Relaxed structures from a DFT study of these cases:
- a Si dangling bond (backed by two N and one O) with P in place of the Si near the interface of SiO2 on Si3N4
- a Si dangling bond (backed by two N and one O) near the interface of SiO2 on Si3N4

They can include metastable forms and reference structures, such as a clean host or a free molecule. Learned potentials proposed many of the starting structures, and made any amorphous part.

A periodic cell (H10N81O75PSi96, charge +1, net moment 1 μB), relaxed in r2SCAN:
263
Lattice="11.3 0 0 0 11.3 0 0.0291 0.0511 25.4063" pbc="T T T"
O 6.314 10.162 0.123
Si 6.861 8.63 0.222
N 1.794 6.486 0.342
Si 3.207 9.752 0.292
O 10.461 10.599 0.309
O 9.008 5.89 0.368
N 10.717 7.874 0.42
P 9.665 2.298 0.794
O 4.967 5.951 0.787
N 4.183 8.392 0.804
N 1.667 9.289 0.87
O 11.052 2.968 1.025
Si 1.202 1.998 1.069
Si 6.102 4.845 1.082
N 3.776 11.171 1.075
N 8.385 3.122 1.289
Si 3.482 3.86 1.31
Si 5.506 10.923 1.26
Si 10.013 6.625 1.402
N 6.281 1.057 1.596
O 2.583 2.547 1.664
N 5.091 3.537 1.714
N 9.318 0.947 1.802
N 6.625 7.98 1.815
Si 10.671 11.107 1.855
N 11.208 5.509 2
Si 1.53 6.144 1.962
Si 7.764 1.618 2.069
N 0.691 0.882 2.207
N 2.713 4.968 2.333
N 7.111 5.306 2.418
Si 5.03 8.431 2.366
Si 1.321 9.193 2.573
Si 5.508 2.18 2.707
Si 8.047 3.958 2.847
N 10.986 9.772 2.846
N 5.218 10.076 2.782
Si 7.398 6.961 2.949
N 9.156 7.125 2.89
H 10.274 9.052 2.931
Si 3.766 11.032 2.879
N 1.479 7.548 3.076
N 7.093 2.584 3.367
Si 10.997 4.633 3.469
H 3.613 6.921 3.473
N 2.394 10.193 3.501
N 4.321 1.282 3.622
N 0.886 3.424 3.734
N 9.509 3.842 3.739
N 4.409 7.503 3.683
Si 0.717 1.696 3.851
Si 2.395 4.247 3.853
H 9.751 1.929 4.163
N 10.459 1.257 4.42
Si 9.661 6.732 4.532
N 11.164 6.002 4.64
N 6.829 7.392 4.574
N 2.421 5.672 4.732
Si 1.351 6.926 4.735
N 1.974 1.138 4.896
N 3.446 3.528 4.989
Si 3.538 1.867 5.114
N 8.43 5.551 5.083
Si 1.906 10.708 5.101
H 7.411 2.458 5.23
Si 5.245 7.216 5.161
Si 9.033 4.032 5.478
N 0.335 10.4 5.656
Si 10.285 0.292 5.775
N 9.271 7.769 5.85
Si 7.787 6.843 5.919
N 8.078 2.706 5.963
Si 3.315 4.992 5.968
N 4.878 5.665 6.014
N 1.856 7.701 6.217
N 3.087 10.136 6.229
N 8.922 10.669 6.269
H 10.829 5.044 6.408
H 5.565 10.674 6.398
N 5.072 8.274 6.559
N 4.188 1.53 6.68
N 10.16 4.332 6.677
Si 3.362 8.519 6.808
Si 9.3 9.075 6.904
Si 4.298 11.124 6.966
N 10.749 0.85 7.294
N 2.284 5.165 7.372
Si 5.8 5.264 7.435
N 7.013 6.545 7.394
Si 0.368 10.632 7.372
Si 7.477 2.479 7.563
N 6.072 3.536 7.642
N 7.705 9.151 7.749
Si 1.829 6.788 7.752
Si 7.99 10.89 7.757
N 6.805 0.862 7.915
Si 6.338 8.128 7.867
N 10.769 9.28 7.945
N 1.641 0.201 8.14
Si 4.682 2.546 8.095
N 0.59 3.154 8.261
Si 10.257 3.792 8.264
N 3.172 7.681 8.329
Si 0.538 1.488 8.409
N 8.938 2.703 8.507
Si 1.961 4.057 8.636
N 4.226 10.835 8.69
N 4.909 5.535 8.849
N 3.27 3.079 8.882
N 0.579 6.943 8.943
Si 5.671 0.363 9.242
N 8.89 11.162 9.193
Si 0.24 8.601 9.308
Si 2.601 10.959 9.437
Si 4.303 7.007 9.453
N 5.624 8.137 9.471
Si 9.411 1.46 9.606
N 10.222 4.847 9.608
H 5.276 4.972 9.609
N 5.107 1.854 9.709
N 1.697 9.54 9.869
N 11.097 1.266 9.97
N 1.711 4.824 10.167
H 9.376 4.817 10.158
Si 0.247 5.733 10.218
N 6.478 10.638 10.295
Si 3.574 2.29 10.426
N 2.422 0.984 10.667
Si 8.062 11.169 10.687
N 10.901 8.684 10.894
Si 5.87 9.134 10.854
N 8.44 1.574 10.992
N 3.864 6.489 11.04
H 8.796 7.047 11.044
Si 0.653 0.858 11.383
Si 2.928 5.015 11.361
Si 1.175 9.209 11.473
N 3.675 3.471 11.716
N 11.165 6.25 11.846
Si 9.969 7.54 11.777
O 7.046 8.738 11.936
N 4.465 9.178 11.912
N 8.711 10.749 12.241
Si 3.764 7.639 12.324
N 0.951 10.674 12.281
N 2.034 8.007 12.403
Si 9.085 1.165 12.507
N 10.787 1.597 12.6
O 2.229 5.406 12.786
O 5.611 4.743 12.931
Si 1.15 6.607 12.945
Si 7.439 9.936 13.013
N 6.091 11.066 13.036
Si 4.537 3.538 13.263
N 9.618 8.162 13.331
Si 4.609 10.252 13.32
H 10.19 8.977 13.533
O 3.262 11.138 13.527
O 5.418 2.244 13.599
O 8.05 1.629 13.693
N 4.656 7.054 13.757
Si 1.702 10.748 13.811
Si 6.012 5.963 13.918
O 7.461 6.752 13.901
Si 6.512 1.143 13.97
Si 0.121 1.892 14.139
O 1.214 3.073 14.18
O 0.834 6.873 14.524
Si 8.416 7.941 14.532
O 0.906 0.56 14.635
O 3.612 3.747 14.625
O 1.525 9.42 14.683
N 7.57 9.442 14.66
N 4.844 9.549 14.902
O 10.269 2.208 15.207
O 6.191 5.159 15.328
Si 4.516 7.92 15.251
Si 2.256 3.286 15.42
O 6.388 0.529 15.483
Si 1.53 8.013 15.465
Si 6.283 10.187 15.641
O 3.05 7.621 15.844
O 9.121 7.766 15.974
O 2.432 1.865 16.242
O 5.638 7.405 16.333
O 1.524 4.35 16.46
Si 6.329 5.971 16.717
Si 10.241 1.993 16.803
O 10.5 5.777 16.825
O 0.807 8.23 16.885
O 8.745 1.545 17.148
Si 9.303 6.779 17.237
O 0.081 0.954 17.259
O 7.824 6.093 17.34
O 6.152 9.952 17.252
Si 1.688 0.891 17.364
Si 0.209 4.656 17.406
O 1.97 10.568 17.477
O 10.582 3.354 17.574
O 5.463 5.14 17.76
Si 1.21 9.252 18.092
O 4.671 2.79 18.375
Si 7.965 1.785 18.532
O 7.269 3.25 18.581
Si 5.825 10.766 18.62
O 6.83 0.697 18.714
O 2.249 1.569 18.732
Si 5.793 3.906 18.733
O 9.675 7.494 18.662
O 11.086 9.71 18.726
O 4.369 0.157 18.765
O 0.593 5.108 18.901
Si 3.815 1.639 19.129
O 2.078 8.395 19.196
Si 9.978 8.84 19.53
O 9.047 1.498 19.696
O 8.558 9.57 19.765
O 6.023 9.829 19.938
O 5.722 4.597 20.19
O 3.822 6.55 20.207
Si 0.72 4.973 20.5
Si 2.493 7.463 20.473
O 3.905 2.103 20.678
O 1.806 3.797 20.746
Si 7.366 9.833 20.845
O 1.304 6.436 20.948
O 10.609 8.743 21.041
Si 4.821 5.597 21.08
Si 8.954 0.984 21.223
O 10.63 4.546 21.295
Si 3.115 3.235 21.509
O 7.661 11.313 21.492
O 10.237 0.072 21.598
O 2.881 8.452 21.715
O 8.926 2.398 22.029
O 3.965 4.54 21.977
O 5.778 6.517 21.984
O 7.273 8.698 22.006
Si 10.837 9.964 22.109
Si 10.004 3.542 22.444
O 1.114 10.274 22.359
O 2.637 2.459 22.828
Si 6.8 7.396 22.86
Si 2.184 9.214 22.943
O 11.236 2.669 23.012
O 8.08 6.48 23.286
O 10.128 9.466 23.478
Si 1.367 2.953 23.654
O 9.301 4.295 23.71
O 1.41 4.628 23.753
O 1.272 8.156 23.784
O 3.657 6.56 23.989
O 3.212 9.842 24.051
Si 8.324 5.359 24.436
N 6.097 7.791 24.381
Si 2.52 5.516 24.559
O 1.424 1.913 24.91
O 6.919 4.755 25.046
Si 4.681 7.191 25.113
Si 9.95 9.259 25.057
O 3.34 4.249 25.168
O 8.436 8.874 25.338
Si 1.073 8.003 25.372

A periodic cell (H10N81O75PSi96, charge -1, net moment 1 μB), relaxed in r2SCAN:
263
Lattice="11.3 0 0 0 11.3 0 0.0291 0.0511 25.4063" pbc="T T T"
O 6.32 10.149 0.124
Si 6.879 8.626 0.235
N 1.814 6.492 0.339
Si 3.224 9.746 0.296
O 10.514 10.588 0.31
O 9.016 5.903 0.358
N 10.73 7.869 0.417
P 9.623 2.235 0.531
O 4.995 5.939 0.781
N 4.197 8.382 0.807
N 1.685 9.284 0.864
Si 1.107 2.053 1.086
O 10.989 2.96 1.072
Si 6.122 4.816 1.077
N 3.795 11.164 1.065
N 8.386 3.075 1.271
Si 3.477 3.839 1.303
Si 5.528 10.928 1.263
Si 10.028 6.619 1.402
N 6.288 1.059 1.587
O 2.543 2.554 1.64
N 5.09 3.523 1.699
N 9.269 0.856 1.825
N 6.641 7.966 1.82
Si 10.633 11.127 1.875
N 11.23 5.516 1.987
Si 1.549 6.149 1.961
Si 7.801 1.597 2.061
N 0.685 0.882 2.219
N 2.734 4.973 2.324
N 7.14 5.278 2.405
Si 5.048 8.431 2.371
Si 1.323 9.203 2.568
Si 5.536 2.173 2.699
Si 8.084 3.898 2.786
N 10.998 9.771 2.843
N 5.227 10.074 2.78
Si 7.415 6.926 2.945
N 9.17 7.107 2.889
Si 3.773 11.038 2.867
H 10.287 9.055 2.95
N 1.502 7.554 3.069
N 7.097 2.569 3.372
Si 11.009 4.615 3.44
H 3.627 6.928 3.483
N 2.405 10.197 3.49
N 4.325 1.284 3.604
N 0.909 3.428 3.73
N 9.523 3.849 3.726
N 4.429 7.503 3.688
Si 0.726 1.696 3.841
Si 2.412 4.252 3.845
H 9.737 1.842 4.098
N 10.489 1.282 4.465
Si 9.683 6.715 4.532
N 11.19 5.996 4.625
N 6.852 7.374 4.571
N 2.448 5.679 4.722
Si 1.368 6.926 4.725
N 1.99 1.145 4.892
N 3.465 3.532 4.979
Si 3.554 1.869 5.096
N 8.464 5.546 5.109
Si 1.924 10.716 5.093
H 7.438 2.448 5.218
Si 5.269 7.214 5.162
Si 9.062 4.011 5.453
N 0.363 10.405 5.664
Si 10.319 0.306 5.804
N 9.295 7.773 5.839
Si 7.814 6.841 5.921
N 8.111 2.689 5.952
Si 3.336 4.993 5.959
N 4.898 5.668 6.015
N 1.876 7.703 6.207
N 3.12 10.135 6.199
H 5.613 10.699 6.26
N 8.961 10.665 6.279
H 10.892 4.978 6.375
N 4.229 1.529 6.65
N 10.211 4.279 6.645
N 5.1 8.281 6.554
Si 3.385 8.525 6.796
Si 9.337 9.07 6.902
Si 4.366 11.115 6.897
N 10.778 0.832 7.336
N 2.3 5.162 7.359
Si 5.832 5.261 7.428
N 7.035 6.552 7.394
Si 0.402 10.625 7.38
Si 7.522 2.466 7.554
N 6.116 3.538 7.617
Si 1.848 6.785 7.738
N 7.738 9.148 7.756
Si 8.044 10.885 7.77
N 6.852 0.842 7.886
Si 6.362 8.134 7.866
N 10.803 9.267 7.94
N 1.676 0.18 8.142
Si 4.722 2.548 8.061
N 0.637 3.124 8.243
Si 10.301 3.753 8.237
N 3.197 7.673 8.31
Si 0.572 1.46 8.468
N 8.973 2.68 8.512
Si 1.993 4.041 8.619
N 4.304 10.788 8.604
N 4.939 5.532 8.842
N 3.325 3.096 8.863
N 0.601 6.942 8.93
Si 5.705 0.348 9.194
N 8.921 11.153 9.222
Si 0.283 8.603 9.306
Si 4.319 6.999 9.44
Si 2.679 10.931 9.407
N 5.636 8.131 9.47
N 10.243 4.841 9.562
H 5.276 4.949 9.599
Si 9.452 1.456 9.653
N 5.177 1.856 9.65
N 1.74 9.519 9.863
N 11.135 1.3 10.03
N 1.722 4.821 10.141
H 9.411 4.764 10.13
Si 0.258 5.728 10.186
N 6.475 10.634 10.292
Si 3.642 2.247 10.386
N 2.619 0.893 10.591
Si 8.053 11.172 10.691
Si 5.85 9.139 10.847
N 10.912 8.705 10.88
N 8.399 1.572 10.991
N 3.861 6.486 11.025
H 8.8 7.074 11.003
Si 2.928 5 11.335
Si 0.737 1.078 11.518
Si 1.171 9.276 11.468
N 3.687 3.463 11.682
Si 9.975 7.559 11.742
N 11.159 6.255 11.812
N 4.436 9.178 11.904
O 6.999 8.728 11.953
Si 3.736 7.638 12.303
N 0.93 10.73 12.278
N 8.639 10.759 12.269
N 2.019 8.028 12.404
Si 8.977 1.185 12.545
N 10.599 1.624 12.691
O 2.221 5.415 12.757
Si 1.138 6.618 12.913
O 5.595 4.709 12.951
Si 7.374 9.94 13.016
N 6.022 11.057 13.052
Si 4.477 3.531 13.255
N 9.597 8.166 13.305
Si 4.544 10.243 13.32
H 10.139 9.007 13.488
O 5.296 2.215 13.65
O 3.22 11.136 13.582
O 7.918 1.656 13.713
N 4.637 7.038 13.745
Si 1.636 10.793 13.81
Si 5.99 5.95 13.911
O 7.444 6.734 13.892
Si 6.411 1.132 13.994
Si 0.035 1.928 14.148
O 1.121 3.127 14.219
O 0.795 6.876 14.495
Si 8.396 7.938 14.503
O 3.545 3.779 14.614
O 0.848 0.602 14.659
N 7.526 9.425 14.662
O 1.442 9.452 14.687
N 4.8 9.527 14.903
Si 4.471 7.901 15.232
O 10.238 2.27 15.281
O 6.175 5.163 15.334
Si 2.196 3.309 15.416
Si 1.478 8.03 15.429
O 6.316 0.503 15.508
Si 6.234 10.16 15.642
O 2.995 7.619 15.806
O 9.103 7.751 15.948
O 2.399 1.891 16.249
O 5.571 7.393 16.346
O 1.498 4.368 16.491
Si 6.293 5.975 16.719
O 10.448 5.757 16.842
Si 10.23 2.012 16.855
O 0.782 8.226 16.875
O 8.733 1.55 17.184
Si 9.27 6.788 17.23
O 0.06 0.954 17.299
O 6.121 9.93 17.262
Si 1.668 0.896 17.356
Si 0.186 4.665 17.433
O 7.781 6.124 17.353
O 1.955 10.57 17.465
O 10.585 3.352 17.669
O 5.443 5.124 17.761
Si 1.197 9.25 18.074
O 4.664 2.778 18.386
Si 7.947 1.778 18.559
O 7.254 3.244 18.611
O 9.647 7.517 18.649
Si 5.809 10.754 18.626
O 6.81 0.688 18.72
O 2.239 1.558 18.733
Si 5.777 3.901 18.744
O 11.079 9.712 18.723
O 4.354 0.147 18.786
O 0.591 5.168 18.908
Si 3.799 1.632 19.138
O 2.069 8.398 19.184
Si 9.968 8.853 19.529
O 9.027 1.484 19.719
O 8.552 9.59 19.77
O 6.017 9.827 19.95
O 5.71 4.606 20.193
O 3.818 6.563 20.205
Si 0.716 4.997 20.505
Si 2.489 7.479 20.471
O 3.886 2.109 20.683
O 1.805 3.818 20.733
Si 7.362 9.84 20.857
O 1.307 6.454 20.963
O 10.6 8.751 21.038
Si 4.814 5.612 21.085
Si 8.948 0.988 21.253
O 10.617 4.568 21.272
Si 3.101 3.247 21.517
O 7.649 11.318 21.511
O 10.227 0.069 21.615
O 2.884 8.473 21.704
O 8.925 2.413 22.031
O 3.958 4.551 21.975
O 5.779 6.531 21.977
O 7.276 8.7 22.006
Si 10.833 9.961 22.125
Si 10.012 3.557 22.436
O 1.112 10.271 22.357
O 2.635 2.474 22.837
O 11.268 2.691 22.939
Si 6.804 7.398 22.87
Si 2.188 9.217 22.95
O 8.085 6.483 23.274
O 10.129 9.453 23.485
Si 1.361 2.966 23.669
O 9.327 4.335 23.682
O 1.417 4.645 23.745
O 1.28 8.152 23.779
O 3.675 6.56 23.988
O 3.224 9.838 24.047
Si 8.333 5.365 24.435
N 6.11 7.791 24.385
Si 2.533 5.52 24.563
O 1.386 1.942 24.919
O 6.925 4.76 25.02
Si 4.698 7.182 25.125
Si 9.967 9.27 25.078
O 3.349 4.25 25.159
O 8.45 8.875 25.34
Si 1.084 8.004 25.374

A periodic cell (H10N81O75PSi96, charge -1, net moment 1 μB), relaxed in r2SCAN:
263
Lattice="11.3 0 0 0 11.3 0 0.0291 0.0511 25.4063" pbc="T T T"
O 6.321 10.129 0.142
Si 6.843 8.599 0.237
P 9.684 2.579 0.257
O 9.08 5.834 0.336
N 1.776 6.493 0.332
Si 3.218 9.739 0.302
N 10.699 7.896 0.436
O 10.268 10.631 0.442
O 5.008 5.9 0.726
N 4.162 8.356 0.827
N 1.659 9.301 0.842
O 11.101 3.2 0.906
Si 0.999 2.061 1.061
Si 6.111 4.768 1.056
N 3.798 11.151 1.064
Si 3.425 3.777 1.306
Si 5.542 10.933 1.275
N 8.528 2.822 1.416
Si 10.017 6.623 1.408
N 6.285 1.067 1.57
O 2.468 2.503 1.635
N 5.053 3.499 1.68
N 6.611 7.92 1.818
N 11.228 5.57 2.028
Si 1.551 6.151 1.961
Si 10.393 11.1 2.035
N 0.421 0.99 2.244
Si 7.847 1.385 2.201
N 2.721 4.952 2.318
N 7.155 5.213 2.368
Si 5.037 8.427 2.376
N 8.893 0.215 2.59
Si 1.318 9.21 2.554
Si 5.549 2.163 2.678
Si 8.083 3.803 2.773
N 5.218 10.067 2.787
Si 7.39 6.866 2.928
N 9.133 7.078 2.894
N 11.035 9.741 2.884
Si 3.774 11.044 2.861
N 1.543 7.559 3.069
H 10.327 9.047 3.089
N 7.067 2.544 3.403
Si 10.986 4.647 3.452
H 3.528 7.049 3.501
N 2.387 10.23 3.478
N 4.308 1.288 3.606
N 9.507 3.892 3.729
N 4.403 7.507 3.695
N 0.884 3.471 3.76
Si 2.391 4.264 3.845
H 9.687 1.224 3.855
Si 0.627 1.754 3.856
Si 9.648 6.714 4.54
N 10.419 1.409 4.569
N 6.815 7.318 4.565
N 2.427 5.689 4.734
N 11.169 6.035 4.654
Si 1.349 6.94 4.715
N 1.933 1.172 4.89
N 3.438 3.537 4.991
Si 3.515 1.871 5.076
Si 1.881 10.743 5.068
H 7.403 2.462 5.191
N 8.465 5.537 5.161
Si 5.237 7.199 5.154
Si 9.053 3.98 5.432
N 0.335 10.402 5.687
Si 10.287 0.321 5.804
N 9.241 7.791 5.843
Si 7.78 6.824 5.925
N 8.04 2.716 5.962
Si 3.306 4.989 5.96
N 4.861 5.668 6.04
N 1.858 7.711 6.215
N 3.075 10.155 6.212
H 10.9 4.933 6.335
N 8.927 10.686 6.295
H 5.56 10.685 6.406
N 10.218 4.24 6.626
N 5.069 8.279 6.553
N 4.169 1.54 6.674
Si 3.356 8.537 6.785
Si 9.288 9.083 6.895
Si 4.283 11.137 6.948
N 10.746 0.84 7.344
N 2.275 5.171 7.379
Si 5.79 5.27 7.443
N 6.999 6.555 7.412
Si 0.372 10.628 7.383
Si 7.468 2.491 7.545
N 6.06 3.544 7.669
Si 1.831 6.8 7.737
N 7.694 9.165 7.765
Si 7.987 10.898 7.755
N 6.801 0.868 7.927
Si 6.327 8.139 7.853
N 10.762 9.281 7.965
Si 4.673 2.545 8.079
N 1.645 0.196 8.162
Si 10.265 3.781 8.227
N 0.599 3.145 8.296
N 3.169 7.698 8.325
Si 0.546 1.482 8.426
N 8.93 2.713 8.512
Si 1.963 4.062 8.635
N 4.227 10.836 8.686
N 3.271 3.088 8.89
N 4.898 5.543 8.863
N 0.595 6.952 8.957
Si 5.668 0.368 9.232
N 8.88 11.17 9.204
Si 0.243 8.604 9.31
Si 4.293 7.021 9.443
Si 2.614 10.956 9.44
N 5.614 8.15 9.473
Si 9.411 1.467 9.597
N 10.228 4.852 9.576
H 5.268 4.983 9.623
N 5.1 1.853 9.713
N 1.705 9.541 9.887
N 11.095 1.264 9.991
H 9.356 4.865 10.084
N 1.709 4.823 10.177
Si 0.247 5.734 10.204
N 6.465 10.653 10.315
Si 3.577 2.293 10.419
N 2.428 0.985 10.686
Si 8.052 11.184 10.685
Si 5.863 9.142 10.847
N 10.906 8.687 10.906
N 8.444 1.583 11.002
N 3.859 6.5 11.043
H 8.794 7.053 11.059
Si 0.663 0.857 11.383
Si 2.928 5.022 11.357
Si 1.178 9.211 11.479
N 3.687 3.481 11.715
N 11.165 6.246 11.848
Si 9.978 7.542 11.779
O 7.032 8.738 11.944
N 4.46 9.185 11.922
N 8.704 10.749 12.242
Si 3.763 7.643 12.324
N 0.954 10.674 12.297
N 2.034 8.01 12.421
Si 9.089 1.161 12.506
N 10.787 1.587 12.613
O 2.233 5.409 12.793
O 5.638 4.75 12.928
Si 1.15 6.607 12.944
Si 7.433 9.938 13.009
N 6.087 11.067 13.051
Si 4.557 3.545 13.246
N 9.629 8.166 13.339
Si 4.604 10.254 13.324
H 10.19 8.992 13.524
O 5.441 2.255 13.596
O 3.261 11.144 13.553
O 8.065 1.618 13.711
N 4.665 7.053 13.761
Si 1.699 10.747 13.823
Si 6.025 5.97 13.919
O 7.475 6.76 13.912
Si 6.521 1.144 13.976
Si 0.135 1.888 14.137
O 1.267 3.034 14.132
O 0.834 6.872 14.528
Si 8.428 7.954 14.54
O 3.641 3.75 14.618
O 0.891 0.547 14.658
O 1.531 9.419 14.698
N 7.572 9.447 14.662
N 4.843 9.546 14.907
O 10.317 2.272 15.219
O 6.21 5.163 15.328
Si 4.52 7.915 15.253
Si 2.278 3.278 15.389
O 6.386 0.532 15.491
Si 1.532 8.01 15.471
Si 6.281 10.189 15.64
O 3.053 7.613 15.845
O 9.127 7.784 15.987
O 2.441 1.87 16.238
O 5.638 7.399 16.339
O 1.525 4.357 16.391
Si 6.342 5.97 16.721
Si 10.267 2.03 16.811
O 10.504 5.785 16.817
O 0.815 8.232 16.894
O 8.76 1.598 17.122
O 6.147 9.945 17.247
O 0.089 0.97 17.266
O 7.837 6.104 17.343
Si 9.318 6.793 17.25
Si 1.698 0.898 17.368
Si 0.245 4.678 17.377
O 1.967 10.573 17.481
O 10.624 3.377 17.6
O 5.484 5.126 17.757
Si 1.222 9.25 18.108
O 4.687 2.794 18.396
Si 7.986 1.785 18.521
O 7.289 3.248 18.602
Si 5.833 10.772 18.613
O 6.841 0.702 18.66
O 2.263 1.577 18.73
O 9.696 7.494 18.677
O 4.378 0.166 18.761
Si 5.812 3.908 18.753
O 0.714 5.152 18.832
O 11.104 9.695 18.76
Si 3.825 1.644 19.149
O 2.116 8.402 19.188
Si 9.989 8.836 19.574
O 9.079 1.445 19.651
O 8.557 9.556 19.766
O 6.033 9.847 19.93
O 5.747 4.613 20.195
O 3.834 6.54 20.206
Si 0.779 4.979 20.44
Si 2.517 7.469 20.479
O 3.917 2.091 20.698
O 1.877 3.818 20.692
O 1.315 6.448 20.919
Si 7.371 9.844 20.853
O 10.662 4.528 21.129
Si 4.835 5.602 21.098
O 10.591 8.748 21.09
Si 8.983 0.987 21.206
Si 3.128 3.233 21.535
O 7.672 11.335 21.464
O 10.251 0.068 21.592
O 2.895 8.453 21.715
O 8.944 2.429 21.94
O 4.001 4.526 21.986
O 5.786 6.545 21.969
O 7.251 8.728 22.014
Si 10.847 9.976 22.166
Si 10.032 3.58 22.334
O 1.136 10.268 22.345
O 2.621 2.462 22.835
O 11.262 2.709 22.893
Si 6.772 7.431 22.891
Si 2.192 9.202 22.96
O 8.05 6.548 23.327
O 9.31 4.468 23.456
O 10.161 9.541 23.551
Si 1.339 2.939 23.678
O 1.399 4.627 23.724
O 1.258 8.149 23.771
O 3.635 6.535 23.986
O 3.233 9.815 24.049
Si 8.354 5.363 24.406
N 6.035 7.813 24.375
Si 2.491 5.502 24.571
O 1.345 1.867 24.895
O 6.993 4.675 25.034
Si 4.655 7.166 25.124
Si 9.899 9.3 25.135
O 3.293 4.224 25.169
O 8.402 8.764 25.254
Si 1.047 8.014 25.37
